Relaxed surfaces of HfZr3C4 (P-6m2)

Miller indices refer to the conventional cell with roughly a = 3.3 Å, c = 22.4 Å. A slab's termination, or an adsorbate's site, needn't be the most stable one. Unless it was free, the lattice is the bulk crystal's, which may come from another functional.

A (10-10) slab (32 C, 8 Hf and 24 Zr atoms), relaxed in r2SCAN with the first 40 atoms held:
64
Lattice="3.3098 0 0 0 22.1573 0 0 0 31.2428" pbc="T T F"
Zr 1.655 4.156 12.277
C 1.655 8.266 12.277
C 1.655 13.891 12.277
Zr 1.655 18.001 12.277
C 0 2.745 13.233
Zr 0 6.867 13.233
C 0 11.079 13.233
Zr 0 15.29 13.233
C 0 19.412 13.233
Hf 1.655 1.464 14.188
C 1.655 5.509 14.188
Zr 1.655 9.586 14.188
Zr 1.655 12.571 14.188
C 1.655 16.649 14.188
Hf 1.655 20.693 14.188
C 0 0 15.144
Zr 0 4.156 15.144
C 0 8.266 15.144
C 0 13.891 15.144
Zr 0 18.001 15.144
C 1.655 2.745 16.099
Zr 1.655 6.867 16.099
C 1.655 11.079 16.099
Zr 1.655 15.29 16.099
C 1.655 19.412 16.099
Hf 0 1.464 17.055
C 0 5.509 17.055
Zr 0 9.586 17.055
Zr 0 12.571 17.055
C 0 16.649 17.055
Hf 0 20.693 17.055
C 1.655 0 18.01
Zr 1.655 4.156 18.01
C 1.655 8.266 18.01
C 1.655 13.891 18.01
Zr 1.655 18.001 18.01
C 0 2.745 18.965
Zr 0 6.867 18.965
Zr 0 15.29 18.965
C 0 19.412 18.965
C 0 11.079 7.916
Zr 1.655 9.606 8.537
Zr 1.655 12.551 8.537
C 0 8.248 9.475
C 0 13.909 9.475
Zr 1.655 6.907 10.428
C 1.655 11.079 10.359
Zr 1.655 15.251 10.428
C 0 5.505 11.325
Zr 0 9.595 11.335
Zr 0 12.562 11.335
C 0 16.652 11.325
Hf 1.655 1.457 19.881
C 1.655 5.515 19.916
C 1.655 16.642 19.916
Hf 1.655 20.7 19.881
C 0 0 20.838
Zr 0 4.119 20.808
Zr 0 18.038 20.808
C 1.655 2.769 21.749
C 1.655 19.388 21.749
Hf 0 1.436 22.637
Hf 0 20.721 22.637
C 1.655 0 23.279

A (10-16) slab (40 C, 10 Hf and 30 Zr atoms), relaxed in r2SCAN with the first 29 atoms held:
80
Lattice="3.3098 0 0 0 28.0486 0 0 0 26.7102" pbc="T T F"
C 0 25.205 11.233
Hf 0 12.832 11.304
Zr 1.655 26.834 11.287
C 0 0.55 11.448
Zr 1.655 5.635 11.766
C 0 10.648 12.029
C 1.655 3.357 12.417
Zr 0 8.362 12.673
C 1.655 13.402 12.957
Zr 1.655 1.143 13.117
Hf 0 15.145 13.1
C 1.655 16.743 13.131
Zr 0 18.443 13.241
C 1.655 20.097 13.316
C 0 6.122 13.353
Zr 0 21.756 13.394
C 1.655 23.448 13.497
Hf 1.655 11.074 13.569
Zr 0 25.076 13.552
C 1.655 26.841 13.712
Zr 0 3.877 14.03
C 1.655 8.89 14.293
C 0 1.6 14.682
Zr 1.655 6.604 14.937
C 0 11.645 15.221
Hf 1.655 13.388 15.365
C 0 14.985 15.395
Zr 0 27.434 15.382
Zr 1.655 16.686 15.505
C 0 13.874 7.716
Zr 0 11.853 8.265
Zr 1.655 4.365 8.704
C 1.655 17.099 8.692
Hf 0 18.556 8.669
C 1.655 20.302 8.664
Zr 0 21.93 8.777
C 1.655 23.653 8.816
Hf 1.655 14.613 8.874
Zr 0 25.275 8.948
C 0 9.618 8.961
C 1.655 27.012 9.009
Zr 0 0.557 9.12
C 1.655 2.334 9.249
Zr 0 7.507 9.537
C 1.655 12.359 9.696
C 0 5.054 9.976
Zr 1.655 10.112 10.395
C 0 15.098 10.734
Hf 1.655 16.862 10.849
C 0 18.506 10.907
Zr 0 2.862 10.951
C 1.655 7.851 10.988
Zr 1.655 20.179 10.994
C 0 21.855 11.023
Zr 1.655 23.501 11.151
C 0 18.331 15.623
C 1.655 4.393 15.721
Hf 0 9.367 15.721
Zr 1.655 20.011 15.658
C 0 21.677 15.75
Zr 1.655 23.345 15.831
C 0 25.144 15.952
Zr 1.655 2.125 16.317
C 0 7.218 16.714
C 1.655 27.937 17.031
Zr 0 4.733 17.172
C 1.655 9.912 17.393
Hf 0 11.636 17.503
C 1.655 13.196 17.618
C 0 2.63 17.749
Zr 0 14.913 17.696
C 1.655 16.527 17.825
Hf 1.655 7.891 17.939
Zr 0 18.246 17.871
Zr 1.655 25.642 17.859
C 1.655 19.848 17.99
Zr 0 21.628 18.034
C 1.655 23.095 18
Zr 0 0.379 18.445
C 0 26.406 19.017

A (10-16) slab (40 C, 10 Hf and 30 Zr atoms), relaxed in r2SCAN with the first 28 atoms held:
80
Lattice="3.3098 0 0 0 28.0486 0 0 0 26.0587" pbc="T T F"
Zr 1.655 20.201 10.977
C 1.655 7.879 11.089
C 0 21.855 11.051
Zr 1.655 23.514 11.129
C 0 25.205 11.233
Hf 0 12.832 11.304
Zr 1.655 26.834 11.287
C 0 0.55 11.448
Zr 1.655 5.635 11.766
C 0 10.648 12.029
C 1.655 3.357 12.417
Zr 0 8.362 12.673
C 1.655 13.402 12.957
Zr 1.655 1.143 13.117
Hf 0 15.145 13.1
C 1.655 16.743 13.131
Zr 0 18.443 13.241
C 1.655 20.097 13.316
C 0 6.122 13.353
Zr 0 21.756 13.394
C 1.655 23.448 13.497
Hf 1.655 11.074 13.569
Zr 0 25.076 13.552
C 1.655 26.841 13.712
Zr 0 3.877 14.03
C 1.655 8.89 14.293
C 0 1.6 14.682
Zr 1.655 6.604 14.937
C 0 13.92 7.723
C 1.655 6.542 8.108
Zr 0 11.872 8.293
Zr 1.655 4.56 8.74
C 1.655 17.106 8.704
Hf 0 18.558 8.67
C 1.655 20.313 8.666
Zr 0 21.935 8.773
C 1.655 23.646 8.815
C 0 9.761 8.918
Hf 1.655 14.643 8.905
Zr 0 25.283 8.935
C 1.655 26.969 9.003
Zr 0 0.565 9.089
C 1.655 2.234 9.273
Zr 0 7.373 9.315
C 1.655 12.393 9.723
C 0 5.056 10.126
Zr 1.655 10.056 10.383
C 0 15.116 10.751
Zr 0 2.873 10.917
Hf 1.655 16.881 10.859
C 0 18.516 10.909
C 0 11.62 15.269
Hf 1.655 13.411 15.324
Zr 0 27.443 15.348
C 0 14.978 15.428
Zr 1.655 16.693 15.499
C 0 18.327 15.63
C 1.655 4.383 15.741
Hf 0 9.366 15.735
Zr 1.655 19.98 15.661
C 0 21.659 15.769
Zr 1.655 23.221 15.758
C 0 25.117 16.092
Zr 1.655 2.133 16.267
C 0 7.198 16.707
C 1.655 27.891 17.132
Zr 0 4.736 17.184
C 1.655 9.893 17.41
Hf 0 11.647 17.505
C 1.655 13.203 17.615
Zr 1.655 25.45 17.551
Zr 0 14.917 17.697
C 0 2.544 17.766
C 1.655 16.541 17.83
Hf 1.655 7.866 17.948
Zr 0 18.255 17.878
C 1.655 19.888 18.01
Zr 0 21.649 18.029
C 1.655 23.209 18.001
Zr 0 0.555 18.411

A (10-17) slab (40 C, 10 Hf and 30 Zr atoms), relaxed in r2SCAN with the first 32 atoms held:
80
Lattice="3.3098 0 0 1.6549 29.892 0 0 0 26.4038" pbc="T T F"
Zr 1.655 4.279 11.107
Hf 3.31 11.491 11.193
C 3.31 17.176 11.185
Zr 1.655 18.863 11.424
C 1.655 1.959 11.585
C 3.31 20.507 11.624
C 3.31 9.258 11.749
Zr 1.655 22.155 11.827
C 3.31 23.834 12.058
Zr 3.31 29.59 12.115
Zr 3.31 6.93 12.219
Zr 1.655 25.454 12.236
C 3.31 27.201 12.53
C 3.31 4.645 12.727
C 1.655 11.935 12.884
Zr 3.31 2.355 13.232
Hf 3.31 13.661 13.159
Hf 1.655 9.567 13.317
C 1.655 15.252 13.31
Zr 3.31 16.939 13.549
C 3.31 0.035 13.709
C 1.655 18.583 13.748
C 1.655 7.334 13.874
Zr 3.31 20.231 13.952
C 1.655 21.91 14.183
Zr 1.655 27.666 14.24
Zr 1.655 5.006 14.343
Zr 3.31 23.53 14.361
C 1.655 25.277 14.654
C 1.655 2.721 14.852
C 3.31 10.011 15.009
Hf 1.655 11.737 15.283
C 3.31 12.768 7.701
Zr 3.31 10.716 8.098
C 3.31 8.418 8.597
Hf 1.655 13.432 8.907
C 1.655 15.938 8.896
Hf 3.31 17.401 8.982
Zr 3.31 6.187 9.1
C 1.655 19.153 9.121
Zr 3.31 20.763 9.357
C 1.655 22.472 9.532
C 3.31 3.895 9.601
C 1.655 11.123 9.56
Zr 3.31 24.091 9.777
C 1.655 25.791 9.976
Zr 3.31 1.685 10.121
Zr 1.655 8.807 10.076
Zr 3.31 27.41 10.185
C 1.655 6.537 10.523
C 1.655 29.157 10.451
C 3.31 13.79 10.802
Hf 1.655 15.548 11.03
Hf 3.31 7.703 15.333
Zr 1.655 0.41 15.37
C 3.31 13.314 15.479
Zr 1.655 15.019 15.669
C 3.31 16.645 15.92
C 3.31 28.021 15.944
Zr 1.655 18.297 16.083
C 3.31 5.457 16.157
C 3.31 19.961 16.317
Zr 3.31 2.922 16.389
Zr 1.655 21.53 16.442
Zr 3.31 25.741 16.411
C 3.31 0.744 16.873
C 3.31 23.391 16.875
C 1.655 8.106 17.046
Hf 3.31 9.826 17.287
Hf 1.655 6.045 17.432
Zr 1.655 28.36 17.37
C 1.655 11.369 17.523
Zr 3.31 13.085 17.734
C 1.655 26.023 17.869
C 1.655 14.695 17.986
Zr 3.31 16.402 18.158
Zr 1.655 23.724 18.31
C 1.655 18.021 18.416
Zr 3.31 19.777 18.576
C 1.655 21.338 18.674

A (10-17) slab (40 C, 10 Hf and 30 Zr atoms), relaxed in r2SCAN with the first 29 atoms held:
80
Lattice="3.3098 0 0 1.6549 29.892 0 0 0 25.4257" pbc="T T F"
C 3.31 13.106 10.771
Zr 1.655 26.003 10.849
Zr 1.655 3.546 11.137
C 3.31 27.682 11.08
Zr 3.31 10.778 11.241
Zr 1.655 29.302 11.258
C 1.655 1.157 11.552
C 3.31 8.493 11.749
C 1.655 15.783 11.906
Hf 3.31 17.509 12.18
Zr 3.31 6.203 12.254
Hf 1.655 13.415 12.339
C 1.655 19.1 12.332
Zr 3.31 20.787 12.571
C 3.31 3.883 12.731
C 1.655 22.431 12.77
C 1.655 11.182 12.896
Zr 3.31 24.079 12.974
C 1.655 25.758 13.205
Zr 3.31 1.622 13.262
Zr 1.655 8.854 13.365
Zr 3.31 27.378 13.383
C 1.655 29.125 13.676
C 1.655 6.569 13.874
C 3.31 13.859 14.03
Hf 1.655 15.585 14.305
Zr 1.655 4.279 14.379
Hf 3.31 11.491 14.464
C 3.31 17.176 14.457
C 3.31 12.031 7.684
C 1.655 19.739 7.911
Hf 3.31 21.248 8.01
Zr 3.31 9.993 8.136
C 1.655 22.978 8.129
Hf 1.655 17.321 8.367
Zr 3.31 24.607 8.372
C 1.655 26.314 8.544
C 3.31 7.653 8.623
C 1.655 15.221 8.74
Zr 3.31 27.936 8.797
Zr 1.655 12.741 8.93
C 1.655 29.628 8.997
Zr 3.31 5.478 9.096
Zr 1.655 1.363 9.203
C 3.31 3.076 9.476
C 1.655 10.368 9.569
C 3.31 17.689 9.779
Zr 1.655 8.084 10.1
Hf 1.655 19.516 10.124
Hf 3.31 15.291 10.196
C 3.31 21.055 10.238
C 1.655 5.784 10.515
Zr 1.655 22.727 10.458
C 3.31 24.369 10.617
Zr 1.655 18.866 14.692
C 3.31 20.491 14.933
C 1.655 1.968 14.981
C 3.31 9.284 15.11
Zr 1.655 22.144 15.104
C 3.31 23.803 15.333
Zr 3.31 29.564 15.415
Zr 3.31 6.988 15.485
Zr 1.655 25.375 15.463
C 3.31 27.232 15.901
C 1.655 11.904 16.118
C 3.31 4.666 16.182
Hf 3.31 13.656 16.327
Zr 3.31 2.194 16.463
Hf 1.655 9.613 16.47
C 1.655 15.227 16.541
Zr 3.31 16.93 16.747
C 1.655 29.856 16.874
C 1.655 7.328 17.013
C 1.655 18.541 16.998
Zr 3.31 20.246 17.176
Zr 1.655 27.562 17.336
C 1.655 21.864 17.434
Zr 1.655 5.289 17.504
Zr 3.31 23.619 17.592
C 1.655 25.182 17.691

A (10-18) slab (48 C, 12 Hf and 36 Zr atoms), relaxed in r2SCAN with the first 42 atoms held:
96
Lattice="3.3098 0 0 0 31.8869 0 0 0 27.6145" pbc="T T F"
C 0 7.118 11.453
C 0 15.149 11.514
C 1.655 27.077 11.484
Zr 1.655 8.723 11.738
Hf 1.655 24.685 11.758
Zr 0 12.858 11.893
Hf 0 28.782 11.873
C 0 10.447 12.147
C 1.655 30.359 12.13
C 1.655 22.421 12.165
Zr 0 0.14 12.481
Zr 1.655 20.067 12.478
C 1.655 1.766 12.789
C 1.655 17.753 12.833
Zr 0 3.397 13.102
Zr 1.655 15.435 13.185
C 1.655 5.057 13.445
C 1.655 13.088 13.506
C 0 25.016 13.475
Zr 0 6.661 13.73
Hf 0 22.624 13.75
Zr 1.655 10.796 13.884
Hf 1.655 26.721 13.864
C 1.655 8.385 14.139
C 0 28.298 14.122
C 0 20.36 14.157
Zr 0 18.005 14.47
Zr 1.655 29.965 14.472
C 0 15.691 14.825
C 0 31.592 14.781
Zr 1.655 1.336 15.094
Zr 0 13.373 15.176
C 0 2.996 15.436
C 0 11.027 15.498
C 1.655 22.955 15.467
Zr 1.655 4.6 15.722
Hf 1.655 20.563 15.742
Zr 0 8.735 15.876
Hf 0 24.659 15.856
C 0 6.324 16.131
C 1.655 18.299 16.149
C 1.655 26.236 16.113
C 1.655 31.196 7.746
Hf 0 0.86 7.961
Hf 1.655 28.856 8.006
C 1.655 2.583 8.18
C 1.655 26.566 8.277
Zr 0 4.21 8.545
Zr 1.655 24.21 8.606
C 1.655 5.914 8.825
C 1.655 21.922 8.918
Zr 0 7.513 9.191
Zr 1.655 19.57 9.299
C 0 29.089 9.443
C 1.655 9.21 9.499
C 1.655 17.228 9.635
Hf 0 26.733 9.73
Zr 0 10.81 9.814
Zr 1.655 14.956 10.03
Hf 1.655 30.902 9.962
C 0 24.463 10.067
C 0 0.54 10.156
C 1.655 12.548 10.197
Zr 0 22.119 10.427
Zr 1.655 2.201 10.499
C 0 19.804 10.729
C 0 3.832 10.766
Zr 1.655 5.448 11.119
Zr 0 17.494 11.143
Zr 1.655 15.955 16.521
Zr 0 27.912 16.452
C 1.655 29.516 16.804
C 1.655 13.642 16.931
Zr 0 31.154 17.086
Zr 1.655 11.32 17.231
C 1.655 0.911 17.433
C 0 20.866 17.404
C 1.655 8.982 17.611
Hf 0 18.502 17.582
Zr 0 2.469 17.654
Hf 1.655 22.598 17.746
Zr 1.655 6.672 17.921
C 0 16.259 18.018
C 0 24.148 18.063
C 1.655 4.295 18.223
Zr 0 13.867 18.359
Zr 1.655 25.842 18.381
C 0 11.543 18.739
C 0 27.425 18.742
Zr 1.655 29.123 19.026
Zr 0 9.223 19.056
C 0 6.873 19.392
C 0 30.716 19.4
Zr 1.655 0.579 19.667
Zr 0 4.517 19.679
C 0 2.137 19.879

A (10-19) slab (48 C, 12 Hf and 36 Zr atoms), relaxed in r2SCAN with the first 40 atoms held:
96
Lattice="3.3098 0 0 1.6549 34.0066 0 0 0 27.2525" pbc="T T F"
Hf 3.31 26.529 11.369
Zr 1.655 5.199 11.464
C 3.31 24.245 11.643
Hf 1.655 30.612 11.724
Zr 3.31 21.876 11.818
C 3.31 6.836 11.903
C 3.31 19.545 12.037
C 3.31 32.171 12.073
Zr 1.655 8.421 12.282
Zr 3.31 17.211 12.251
C 3.31 14.849 12.435
Zr 1.655 33.815 12.52
Zr 3.31 12.54 12.679
C 3.31 10.118 12.792
C 1.655 1.415 12.924
C 1.655 26.759 13.103
Hf 1.655 24.355 13.237
Zr 3.31 3.025 13.332
C 1.655 22.071 13.51
Hf 3.31 28.437 13.591
Zr 1.655 19.702 13.685
C 1.655 4.661 13.771
C 1.655 17.371 13.904
C 1.655 29.997 13.94
Zr 3.31 6.246 14.15
Zr 1.655 15.036 14.119
C 1.655 12.675 14.302
Zr 3.31 31.641 14.388
Zr 1.655 10.365 14.546
C 1.655 7.943 14.659
C 1.655 33.247 14.792
C 3.31 24.584 14.97
Hf 3.31 22.18 15.105
Zr 1.655 0.85 15.199
C 3.31 19.896 15.378
Hf 1.655 26.263 15.459
C 3.31 2.487 15.638
Zr 3.31 17.527 15.553
C 3.31 15.196 15.772
C 3.31 27.822 15.808
C 3.31 33.257 7.739
Hf 3.31 30.922 7.869
C 3.31 28.622 8.01
Hf 3.31 0.791 8.053
Zr 3.31 26.254 8.193
C 1.655 2.49 8.364
C 3.31 23.991 8.375
Zr 3.31 21.596 8.613
Zr 3.31 4.096 8.832
C 3.31 19.378 8.803
Zr 3.31 16.996 9.047
C 1.655 5.77 9.207
C 3.31 14.917 9.209
C 1.655 31.065 9.32
Hf 1.655 28.697 9.468
Zr 3.31 7.355 9.663
C 1.655 26.418 9.671
Zr 1.655 24.065 9.896
Hf 3.31 32.846 9.95
C 1.655 8.987 10.072
C 1.655 21.748 10.067
C 3.31 0.349 10.22
Zr 1.655 19.421 10.342
Zr 3.31 10.601 10.473
C 1.655 17.087 10.512
Zr 1.655 14.608 10.618
Zr 1.655 1.983 10.674
C 3.31 3.6 11.025
C 1.655 12.138 11.06
C 3.31 28.911 11.252
Zr 1.655 4.032 15.942
Zr 3.31 12.864 16.032
Zr 1.655 29.469 16.215
C 3.31 10.513 16.285
Zr 3.31 8.194 16.457
C 3.31 5.806 16.614
C 3.31 31.051 16.687
Hf 1.655 19.999 16.812
C 1.655 22.379 16.783
Zr 1.655 32.702 17.032
C 1.655 17.727 17.09
Hf 3.31 24.087 17.22
Zr 1.655 15.351 17.269
C 1.655 13.035 17.544
C 1.655 0.298 17.638
C 1.655 25.62 17.635
Zr 1.655 10.659 17.742
Zr 3.31 2.139 17.905
C 1.655 8.332 17.936
Zr 3.31 27.263 18.029
C 1.655 3.624 18.145
Zr 1.655 5.94 18.094
C 1.655 28.857 18.499
Zr 3.31 30.417 18.821
C 1.655 32.122 19.372
Zr 3.31 33.516 19.635

A (0001) slab (16 C, 4 Hf and 12 Zr atoms), relaxed in r2SCAN:
32
Lattice="3.3098 0 0 0 5.7327 0 0 0 37.1573" pbc="T T F"
C 1.655 1.026 7.918
Zr 0 0.109 8.986
Zr 1.655 2.761 9.081
C 0 1.917 10.317
C 1.655 4.742 10.301
Zr 0 3.828 11.694
Zr 1.655 0.94 11.757
C 1.655 2.855 13.076
C 0 5.732 13.064
Zr 0 1.909 14.422
Zr 1.655 4.766 14.424
C 1.655 0.952 15.838
C 0 3.821 15.835
Hf 1.655 2.861 17.113
Hf 0 5.727 17.109
C 0 1.918 18.58
C 1.655 4.784 18.577
Hf 1.655 2.86 20.048
Hf 0 5.727 20.044
C 1.655 0.954 21.322
C 0 3.818 21.319
Zr 0 1.9 22.733
Zr 1.655 4.775 22.735
C 1.655 2.865 24.093
C 0 5.721 24.081
Zr 0 3.806 25.4
Zr 1.655 0.962 25.463
C 1.655 4.783 26.84
C 0 1.876 26.856
Zr 0 5.627 28.076
Zr 1.655 2.975 28.171
C 0 3.893 29.24

A (10-15) slab (40 C, 10 Hf and 30 Zr atoms), relaxed in r2SCAN with the first 30 atoms held:
80
Lattice="3.3098 0 0 1.6549 26.3884 0 0 0 26.5274" pbc="T T F"
Hf 3.31 14.262 11.405
C 1.655 9.309 11.615
Zr 3.31 4.328 11.807
C 3.31 12.148 12.314
Zr 1.655 7.131 12.482
Zr 1.655 0.266 12.593
C 3.31 2.037 12.601
Zr 3.31 23.333 12.72
C 1.655 25.027 12.678
C 1.655 21.673 12.785
C 1.655 18.315 12.889
Zr 3.31 20.019 12.853
C 1.655 14.972 13.002
Hf 3.31 16.721 12.995
Zr 3.31 9.926 13.152
C 1.655 4.918 13.326
Hf 1.655 12.705 13.811
C 3.31 7.752 14.022
Zr 1.655 2.772 14.214
C 1.655 10.591 14.72
Zr 3.31 5.574 14.889
C 1.655 0.481 15.008
Zr 1.655 25.097 15
Zr 1.655 21.776 15.127
C 3.31 23.47 15.085
C 3.31 20.116 15.192
C 3.31 16.758 15.295
Zr 1.655 18.462 15.259
C 3.31 13.415 15.409
Hf 1.655 15.164 15.402
C 3.31 15.083 7.723
Zr 1.655 10.017 7.808
C 3.31 1.633 7.909
Zr 1.655 3.265 7.892
C 1.655 24.747 7.991
Zr 3.31 26.38 7.978
C 1.655 21.444 8.136
Zr 3.31 23.068 8.108
C 3.31 4.807 8.176
Hf 3.31 19.722 8.297
Zr 3.31 13.142 8.441
C 1.655 18.283 8.446
C 1.655 8.17 8.636
Hf 1.655 15.897 8.809
C 3.31 10.809 9.04
Zr 1.655 5.97 9.308
C 1.655 13.673 9.854
Zr 3.31 8.649 10.12
Zr 3.31 1.768 10.219
C 1.655 3.532 10.174
C 1.655 0.158 10.252
Zr 1.655 24.848 10.336
C 3.31 23.209 10.365
C 3.31 19.875 10.527
Zr 1.655 21.544 10.473
Hf 1.655 18.241 10.626
C 3.31 16.495 10.661
Zr 1.655 11.467 10.767
C 3.31 6.491 10.898
Zr 1.655 8.382 15.528
C 3.31 3.352 15.733
Hf 3.31 11.207 16.093
C 1.655 6.246 16.471
Zr 3.31 1.303 16.564
C 3.31 9.171 17.287
Zr 3.31 23.398 17.352
Zr 1.655 3.971 17.511
Zr 3.31 20.164 17.457
C 1.655 21.835 17.478
Zr 3.31 16.877 17.586
C 1.655 18.504 17.579
C 1.655 11.904 17.72
Hf 3.31 13.611 17.68
C 1.655 15.173 17.664
C 1.655 25.137 17.832
Zr 3.31 6.756 17.868
C 1.655 1.611 18.003
Hf 1.655 9.954 18.447
C 3.31 4.837 18.619
Zr 3.31 26.167 18.838
